Relaxed surfaces of ZnZrS (P4/nmm)

Miller indices refer to the conventional cell with roughly a = 3.6 Å, c = 7.9 Å. A slab's termination, or an adsorbate's site, needn't be the most stable one. Unless it was free, the lattice is the bulk crystal's, which may come from another functional.

A (001) slab (2 S, 2 Zn and 2 Zr atoms), relaxed in RPBE:
6
Lattice="3.6227 0 0 0 3.6227 0 0 0 21.2627" pbc="T T F"
S 0 1.811 7.445
Zr 1.811 0 8.146
Zn 0 0 10.631
Zn 1.811 1.811 10.631
Zr 0 1.811 13.117
S 1.811 0 13.817

A (001) slab with H added as an adsorbate (1 H, 4 S, 4 Zn and 4 Zr atoms), relaxed in RPBE with the first 8 atoms held:
13
Lattice="3.6227 3.6227 0 -3.6227 3.6227 0 0 0 21.2627" pbc="T T F"
S 0 1.811 6.195
S 0 5.434 6.195
Zr -1.811 3.623 6.896
Zr 1.811 3.623 6.896
Zn 0 0 9.381
Zn -1.811 1.811 9.381
Zn 1.811 1.811 9.381
Zn 0 3.623 9.381
Zr 0.001 5.433 11.878
Zr 0 1.811 12.063
S -1.811 3.622 12.465
S 1.812 3.622 12.465
H 0 1.811 13.931

A (001) slab with H added as an adsorbate (1 H, 4 S, 4 Zn and 4 Zr atoms), relaxed in RPBE with the first 8 atoms held:
13
Lattice="3.6227 3.6227 0 -3.6227 3.6227 0 0 0 21.2627" pbc="T T F"
S 0 1.811 6.195
S 0 5.434 6.195
Zr -1.811 3.623 6.896
Zr 1.811 3.623 6.896
Zn 0 0 9.381
Zn -1.811 1.811 9.381
Zn 1.811 1.811 9.381
Zn 0 3.623 9.381
S 1.375 3.623 11.927
Zr -0.123 1.511 12.018
Zr -0.123 5.734 12.018
S -1.671 3.623 12.454
H 3.275 3.623 13.37
